Relaxed structures from a DFT study of these cases:
- an O vacancy with added H near the interface of amorphous Al2O3 on amorphous InGaZnO4
- an O vacancy near the interface of amorphous Al2O3 on amorphous InGaZnO4

They can include metastable forms and reference structures, such as a clean host or a free molecule. Learned potentials proposed many of the starting structures, and made any amorphous part.

A periodic cell (Al52Ga20HIn20O157Zn20, charge +3), relaxed in HSE06:
270
Lattice="11 0 0 0 11 0 0 0 25.6374" pbc="T T T"
Ga 8.38 3.695 0.222
O 7.732 9.742 0.408
O 0.381 9.79 0.36
In 2.643 4.09 0.515
In 3.795 7.395 0.482
Zn 3.546 0.836 0.679
O 1.549 7.407 0.652
O 5.89 7.359 0.896
In 10.942 6.024 1.042
Zn 8.041 0.701 1.122
In 9.465 8.966 1.125
O 8.997 5.17 1.153
Ga 5.832 5.376 1.205
O 5.86 3.287 1.267
O 3.96 5.507 1.304
O 9.166 2.45 1.475
Zn 0.104 2.798 1.562
O 2.985 2.403 1.694
O 0.528 0.912 1.752
Zn 1.591 8.996 1.881
O 4.77 0.296 2.121
O 0.919 4.431 2.138
O 3.421 8.508 2.296
Ga 5.61 1.897 2.399
O 9.721 7.384 2.522
O 9.087 10.455 2.583
O 7.269 1.333 3.003
O 6.437 5.643 3.013
Zn 8.558 5.624 3.026
Ga 10.687 0.171 3.173
Zn 8.786 2.557 3.424
Ga 2.891 1.938 3.465
O 1.172 6.707 3.471
O 0.56 9.512 3.465
In 4.304 9.936 3.582
Zn 3.047 7.131 3.795
O 4.695 2.526 3.902
Ga 1.486 4.877 3.863
Ga 10.785 7.805 3.978
O 6.189 9.186 4.015
Zn 5.142 4.539 4.081
O 2.789 0.274 4.202
O 9.281 4.203 4.228
In 7.661 10.646 4.248
O 1.767 3.027 4.375
O 3.353 5.255 4.373
O 10.171 1.321 4.515
In 6.366 7.227 4.508
O 3.248 8.634 5.011
O 8.232 6.731 5.096
Zn 1.699 9.854 5.071
O 6.411 3.88 5.438
Zn 0.075 2.943 5.53
Ga 5.618 2.228 5.591
O 0.907 4.928 5.722
O 10.82 8.026 5.747
O 8.901 9.99 5.74
O 6.579 0.705 5.756
In 8.443 4.747 6.042
O 5.241 6.713 6.146
In 2.759 3.974 6.261
O 4.036 2.202 6.526
In 9.928 0.516 6.745
O 0.976 10.623 6.707
Zn 0.44 6.458 6.773
In 8.899 8.111 6.784
In 3.968 8.141 6.933
Zn 2.64 0.862 7.038
O 9.621 2.659 6.951
O 1.399 2.541 7.101
O 4.256 10.257 7.216
O 9.588 6.111 7.416
Zn 5.702 5.353 7.523
O 1.887 7.609 7.591
In 6.476 10.736 7.645
O 4.005 4.421 7.842
O 7.444 4.452 7.843
O 7.109 8.699 7.777
Ga 0.922 9.199 7.918
O 8.455 0.401 8.274
O 6.039 1.844 8.487
In 8.047 2.543 8.531
Ga 4.363 2.669 8.49
O 10.217 8.82 8.482
In 0.255 3.036 8.77
O 3.314 1.103 8.993
O 4.249 8.257 9.028
Zn 8.635 5.48 9.062
Ga 3.925 10.162 9.099
O 10.974 0.972 9.158
O 2.025 9.707 9.343
O 5.917 6.066 9.37
O 9.486 3.757 9.645
Zn 2.311 7.537 9.612
In 6.332 8.114 9.656
O 5.716 10.363 9.736
Zn 1.649 0.507 10.002
O 1.642 3.892 10.019
Ga 10.022 7.888 10.11
O 8.352 7.041 10.216
In 9.422 0.181 10.3
O 4.49 3.401 10.31
O 0.517 6.899 10.405
Zn 6.05 1.232 10.479
Ga 4.731 5.254 10.482
O 7.946 1.683 10.567
O 3.232 6.371 10.82
Ga 2.855 3.01 11.168
O 9.733 9.351 11.228
O 2.137 1.397 11.604
In 1.174 5.293 11.644
In 9.146 2.959 11.723
O 3.385 9.336 11.851
Zn 7.546 6.345 12.006
Ga 4.218 7.503 12.024
O 5.891 8.465 11.97
O 5.436 5.911 12.121
O 10.129 0.983 12.184
O 5.254 1.199 12.215
O 10.978 3.591 12.342
Zn 4.964 10.325 12.411
O 8.152 4.613 12.456
O 2.821 4.187 12.551
Ga 0.83 1.262 12.878
Ga 9.776 8.983 13.044
O 8.285 7.822 13.23
Ga 2.241 9.112 13.296
O 0.495 8.284 13.405
Zn 4.342 4.833 13.48
O 3.204 7.368 13.525
O 0.489 5.595 13.636
Ga 6 1.983 13.661
O 7.879 2.168 13.715
Ga 6.661 8.47 13.787
O 1.455 10.767 13.805
O 5.9 3.78 14.002
Al 10.976 3.974 14.13
Al 7.72 4.098 14.087
O 6.22 10.215 14.1
O 0.505 2.223 14.413
O 9.5 10.068 14.507
Al 0.589 6.982 14.623
In 9.346 1.167 14.876
O 9.347 3.828 14.929
O 7.411 5.627 15.054
O 2.985 9.248 15.121
O 5.686 7.647 15.238
O 4.082 5.703 15.34
Al 3.556 7.524 15.327
O 5.333 1.485 15.364
O 10.149 7.291 15.578
Al 1.804 10.477 15.551
O 2.996 3.365 15.749
O 1.907 6.754 15.73
Al 6.174 10.97 15.697
Al 5.777 5.754 15.844
O 0.633 4.224 15.962
Al 2.4 5.026 16.048
Al 9.77 9.038 15.955
Al 1.301 2.49 16.11
Al 8.598 6.54 16.052
O 7.826 0.366 16.242
O 2.144 0.976 16.318
O 8.138 8.318 16.312
Al 4.556 2.792 16.372
O 0.368 9.738 16.383
O 10.424 1.904 16.653
Al 9.727 3.622 16.746
O 5.689 4.154 16.778
O 5.483 9.805 16.823
Al 6.467 8.266 16.908
O 8.893 5.218 17.231
O 8.019 2.9 17.304
O 3.887 7.694 17.282
O 6.617 6.447 17.376
Al 7.208 4.418 17.657
Al 7.905 1.235 17.779
O 2.431 5.214 17.816
Al 4.121 9.335 17.836
O 2.683 10.21 17.82
O 4.225 1.981 17.894
O 1.487 2.614 18.062
Al 0.911 9.648 18.101
Al 2.575 1.078 18.158
Al 2.632 6.886 18.282
O 1.303 7.988 18.531
O 6.442 0.669 18.598
O 10.289 3.585 18.55
Al 10.817 1.825 18.675
Al 1.137 4.318 18.711
O 6.707 8.575 18.684
O 10.157 9.163 18.66
O 0.81 0.263 18.876
O 9.222 0.852 18.879
O 0.126 5.778 19.038
Al 7.185 6.863 19.142
Al 9.426 5.111 19.262
O 8.919 6.893 19.317
Al 10.661 7.499 19.301
O 7.387 4.853 19.369
Al 5.047 1.642 19.451
Al 6.354 10.153 19.591
O 4.59 9.411 19.672
Al 9.371 10.307 19.735
O 3.342 0.979 19.907
O 3.403 6.759 19.887
O 5.881 2.945 20.449
O 1.958 4.234 20.351
O 5.934 6.546 20.381
O 0.434 1.97 20.489
O 7.837 9.992 20.539
Al 4.725 7.814 20.674
Al 0.892 0.252 20.768
Al 6.104 4.773 20.845
O 5.609 0.437 20.855
O 2.042 9.85 20.898
Al 3.742 10.571 20.945
O 9.656 4.779 20.995
O 0.033 7.575 21.03
Al 2.895 5.554 21.077
O 10.325 10.497 21.155
Al 1.325 3.038 21.489
O 4.351 4.749 21.746
Al 6.552 1.817 21.754
Al 10.963 5.847 21.815
Al 1.611 8.213 21.763
O 3.52 8.206 21.962
O 5.933 8.717 22.012
O 1.73 6.332 22.138
O 8.187 2.474 22.231
Al 7.452 9.645 22.225
O 7.061 5.025 22.427
Al 8.773 4.321 22.469
O 0.974 0.483 22.616
O 2.693 2.472 22.566
O 0.442 4.034 22.598
O 3.932 10.94 22.789
Al 4.124 3.446 22.934
Al 10.515 10.271 22.902
O 7.088 0.271 23.037
O 8.964 9.118 23.005
O 5.574 2.448 23.109
O 9.677 6.012 23.091
Al 2.484 0.848 23.33
Al 4.6 8.385 23.326
O 0.67 8.873 23.258
Al 5.434 0.156 23.842
Al 8.547 1.595 23.762
Al 9.175 7.518 23.768
Al 6.457 5.951 23.866
O 4.912 6.791 24.028
O 9.911 0.467 24.237
O 9.339 3.566 24.177
Al 0.139 3.754 24.265
O 7.511 7.329 24.34
O 5.488 9.464 24.487
O 2.956 8.689 24.612
O 4.094 3.701 24.677
H 2.942 9.656 24.769
Al 0.922 8.395 24.924
O 2.234 0.331 25
Al 5.716 2.83 25.072
O 5.071 1.149 25.206
O 7.504 2.064 25.161
O 6.668 4.716 25.173
O 0.989 4.978 25.173
O 10.199 7.653 25.225
O 0.622 2.393 25.253
Al 6.654 8.502 25.43
Al 0.499 0.615 25.547

A periodic cell (Al52Ga20In20O158Zn20), relaxed in r2SCAN:
270
Lattice="11 0 0 0 11 0 0 0 25.6374" pbc="T T T"
Al 0.459 0.808 0.006
Ga 8.342 3.699 0.212
O 7.669 9.692 0.425
O 0.327 9.989 0.425
In 2.588 3.97 0.497
Zn 3.545 0.591 0.638
O 5.811 7.236 0.772
In 3.686 7.346 0.775
O 1.502 7.584 0.797
In 10.997 6.126 1.031
Zn 7.908 0.716 1.144
O 9.102 5.165 1.077
Ga 5.795 5.265 1.122
In 9.466 9.035 1.145
O 5.847 3.212 1.172
O 3.928 5.376 1.355
O 9.033 2.485 1.525
O 3.127 2.318 1.685
Zn 10.905 2.961 1.722
O 0.525 1.097 1.88
Zn 1.63 9.209 1.935
O 4.726 0.197 2.118
O 0.957 4.497 2.12
Ga 5.417 1.893 2.344
O 9.695 7.408 2.532
O 3.389 8.537 2.482
O 9.03 10.558 2.553
O 6.497 5.522 2.884
Zn 8.557 5.638 2.942
O 7.115 1.362 2.999
Ga 10.614 0.265 3.209
Ga 2.77 1.943 3.442
Zn 8.56 2.617 3.469
O 1.176 6.757 3.548
O 0.485 9.593 3.488
In 4.277 9.991 3.747
O 4.607 2.553 3.9
Ga 1.456 4.92 3.876
Zn 5.115 4.564 4.001
Zn 3.047 7.168 3.989
Ga 10.756 7.842 3.994
O 6.153 9.207 4.099
O 9.285 4.223 4.191
In 7.601 10.676 4.244
O 2.732 0.338 4.329
O 1.654 3.053 4.335
O 3.323 5.246 4.442
In 6.253 7.172 4.449
O 10.044 1.373 4.567
O 8.161 6.771 5.104
Zn 1.58 9.882 5.123
O 3.14 8.71 5.155
O 6.413 3.906 5.363
Ga 5.585 2.273 5.545
Zn 0.002 3.004 5.509
O 0.851 4.956 5.747
O 8.851 10.005 5.74
O 6.559 0.765 5.783
O 10.808 8.082 5.777
In 8.398 4.801 6.01
O 5.195 6.728 6.218
In 2.739 4.036 6.287
O 4.028 2.258 6.544
In 9.863 0.557 6.714
Zn 0.402 6.49 6.795
In 8.818 8.135 6.764
O 0.915 10.686 6.77
Zn 2.623 0.889 6.992
O 9.603 2.728 6.989
In 3.954 8.17 7.016
O 1.381 2.561 7.086
O 4.24 10.313 7.297
O 9.55 6.154 7.44
Zn 5.668 5.39 7.54
O 1.837 7.617 7.657
In 6.416 10.79 7.672
O 7.387 4.478 7.833
O 7.053 8.76 7.834
O 3.966 4.466 7.933
Ga 0.865 9.218 7.928
O 8.414 0.436 8.299
O 6.001 1.867 8.528
In 8.015 2.581 8.532
Ga 4.32 2.691 8.488
O 10.151 8.875 8.512
In 0.211 3.111 8.733
O 3.251 1.157 9.014
Zn 8.56 5.526 9.052
O 4.209 8.303 9.13
Ga 3.871 10.217 9.18
O 10.882 1.092 9.313
O 5.91 6.082 9.403
O 1.962 9.741 9.374
O 9.434 3.827 9.659
Zn 2.274 7.588 9.65
In 6.314 8.148 9.697
O 5.626 10.442 9.905
Zn 1.576 0.551 9.975
O 1.657 3.885 10.011
Ga 9.993 7.909 10.11
O 8.322 7.069 10.246
In 9.328 0.174 10.329
O 4.511 3.372 10.352
O 0.496 6.939 10.437
Zn 5.967 1.382 10.511
Ga 4.697 5.24 10.461
O 7.902 1.709 10.622
O 3.187 6.352 10.825
Ga 2.846 2.974 11.168
O 9.746 9.373 11.268
O 2.121 1.359 11.613
In 1.203 5.31 11.614
In 9.142 3.005 11.694
O 3.387 9.319 11.831
Zn 7.499 6.341 11.981
Ga 4.206 7.491 12.01
O 5.898 8.449 11.982
O 5.405 5.904 12.121
O 5.159 1.235 12.248
Zn 5.033 10.325 12.234
O 10.96 3.647 12.298
O 8.096 4.616 12.448
O 10.055 1.01 12.451
O 2.816 4.152 12.557
Ga 0.857 1.244 12.918
Ga 9.792 8.935 13.061
O 8.296 7.776 13.243
Ga 2.27 9.121 13.296
O 0.529 8.273 13.407
Zn 4.314 4.835 13.471
O 3.21 7.353 13.529
Ga 5.929 2.005 13.681
O 7.795 2.187 13.74
O 0.593 5.591 13.657
Ga 6.676 8.467 13.776
O 1.464 10.752 13.844
O 5.861 3.806 14.047
Al 0.035 3.981 14.09
Al 7.714 4.074 14.078
O 6.26 10.222 14.057
O 0.748 2.349 14.359
O 9.509 10 14.527
Al 0.641 6.985 14.634
In 9.332 1.117 14.739
O 9.395 3.809 14.859
O 7.435 5.598 15.05
O 3.046 9.248 15.115
O 5.707 7.628 15.225
O 4.097 5.699 15.345
Al 3.603 7.522 15.323
O 5.326 1.462 15.391
O 10.188 7.269 15.58
Al 1.86 10.461 15.584
Al 6.199 10.949 15.662
O 3.031 3.376 15.771
Al 5.797 5.714 15.829
O 1.944 6.775 15.765
O 0.645 4.238 16.012
Al 8.633 6.516 16.029
Al 9.802 9.015 15.988
Al 1.354 2.491 16.082
Al 2.423 5.033 16.054
O 7.854 0.327 16.2
O 2.201 0.978 16.313
O 8.168 8.284 16.319
Al 4.573 2.777 16.395
O 0.414 9.708 16.385
O 10.471 1.874 16.54
Al 9.78 3.593 16.681
O 5.71 4.13 16.793
O 5.517 9.781 16.793
Al 6.492 8.238 16.9
O 8.053 2.859 17.229
O 8.923 5.184 17.19
O 3.94 7.682 17.271
O 6.639 6.419 17.363
Al 7.256 4.37 17.629
Al 7.929 1.199 17.732
O 2.494 5.197 17.823
Al 4.16 9.327 17.821
O 2.709 10.185 17.775
O 4.244 1.967 17.918
O 1.51 2.597 18.05
Al 0.951 9.623 18.105
Al 2.6 1.059 18.161
Al 2.686 6.876 18.276
O 10.296 3.543 18.511
O 1.348 7.966 18.526
O 6.474 0.628 18.566
O 10.189 9.139 18.639
Al 10.848 1.81 18.66
Al 1.155 4.309 18.668
O 6.747 8.548 18.676
O 0.843 0.253 18.847
O 9.262 0.829 18.825
O 0.134 5.765 18.92
Al 7.222 6.832 19.118
Al 9.458 5.082 19.224
O 7.467 4.789 19.337
O 8.952 6.87 19.305
Al 10.699 7.469 19.284
Al 5.074 1.585 19.463
O 4.616 9.382 19.622
Al 6.383 10.124 19.594
Al 9.408 10.298 19.716
O 3.349 0.908 19.907
O 3.459 6.747 19.873
O 1.924 4.243 20.332
O 5.97 6.47 20.322
O 5.954 2.872 20.422
O 0.445 1.966 20.465
O 7.885 9.995 20.515
Al 4.81 7.789 20.645
Al 0.934 0.246 20.746
O 5.625 0.383 20.824
Al 6.15 4.701 20.807
O 2.019 9.8 20.833
O 9.761 4.768 20.958
Al 2.945 5.519 21.032
O 0.087 7.533 21.011
Al 3.736 10.466 20.965
O 10.362 10.494 21.134
Al 1.335 3.027 21.488
O 4.386 4.658 21.622
Al 6.579 1.733 21.774
Al 0.041 5.837 21.838
Al 1.656 8.206 21.78
O 3.591 8.313 21.891
O 6.019 8.656 21.894
O 1.82 6.324 22.117
O 8.258 2.378 22.169
Al 7.491 9.613 22.201
O 7.201 4.937 22.317
Al 8.853 4.206 22.375
O 2.726 2.484 22.514
O 1.034 0.483 22.564
O 0.46 4.016 22.619
O 3.934 10.957 22.763
Al 4.152 3.458 22.914
Al 10.571 10.299 22.897
O 7.034 0.214 22.993
O 9.013 9.13 22.996
O 5.637 2.511 23.085
O 9.789 6.019 23.119
Al 2.515 0.872 23.338
Al 4.667 8.152 23.294
O 0.714 8.886 23.263
O 5.108 6.519 23.603
Al 8.638 1.654 23.773
Al 6.656 5.851 23.771
Al 9.283 7.542 23.787
Al 5.413 10.975 23.83
O 9.312 3.553 24.116
O 9.975 0.529 24.205
Al 0.099 3.909 24.305
O 7.621 7.264 24.35
O 5.543 9.294 24.387
O 3.21 8.022 24.489
O 4.086 3.635 24.664
O 2.132 0.743 25.025
Al 5.706 2.718 25.007
Al 1.022 8.625 25.003
O 2.744 9.36 25.01
O 7.52 2.001 25.128
O 6.744 4.65 25.12
O 1.06 5.114 25.129
O 5.075 1.029 25.153
O 10.268 7.774 25.243
O 0.443 2.605 25.419
Al 6.676 8.4 25.413
